Relaxed point defects in Ni14Lu15Co19 (R3m)

Each is one defect in a periodic cell, named by the atoms that it adds and removes. Nearby atoms may have rearranged, and its site needn't be the most stable one. Unless it was free, the lattice is the bulk crystal's, which may come from another functional.

One Ni vacancy (Co19Lu15Ni13, net moment 24.3 μB), relaxed in r2SCAN:
47
Lattice="-9.9096 0 0 4.9548 8.582 0 -4.9548 -2.8607 -8.1387" pbc="T T T"
Co -11.103 -0.689 -6.625
Co -8.716 -0.689 -6.625
Ni -6.285 -0.644 -6.556
Ni -3.625 -0.644 -6.556
Co -9.91 1.378 -6.625
Co -4.955 1.422 -6.606
Ni -8.655 3.461 -6.556
Ni -1.255 3.461 -6.556
Co -6.201 3.58 -6.606
Co -3.709 3.58 -6.606
Ni -7.325 5.765 -6.556
Ni -2.584 5.765 -6.556
Lu 0 5.721 -5.638
Lu -7.462 1.413 -5.085
Lu -2.448 1.413 -5.085
Lu -4.955 5.755 -5.085
Ni -9.91 0 -4.563
Co -4.955 -0.011 -4.58
Co -7.442 4.297 -4.58
Co -2.468 4.297 -4.58
Lu -4.955 2.861 -4.073
Lu 0 2.911 -4.011
Lu -2.434 7.127 -4.011
Lu 2.434 7.127 -4.011
Ni -8.658 0.723 -2.627
Ni -1.252 0.723 -2.627
Ni -4.955 7.136 -2.627
Co -6.201 0.717 -2.535
Co -3.708 0.717 -2.535
Co -7.434 2.853 -2.535
Co -2.475 2.853 -2.535
Co -6.188 5.012 -2.535
Co -3.722 5.012 -2.535
Co -1.26 4.994 -2.549
Co 1.26 4.994 -2.549
Co 0 7.177 -2.549
Lu -4.955 2.861 -1.027
Lu 0 2.343 -0.82
Lu -2.926 7.411 -0.82
Lu 2.926 7.411 -0.82
Ni -7.338 1.485 -0.486
Ni -2.572 1.485 -0.486
Ni -4.955 5.612 -0.486
Co 0 5.721 -0.477
Lu -2.429 4.319 -0.037
Lu 2.429 4.319 -0.037
Lu 0 8.526 -0.037
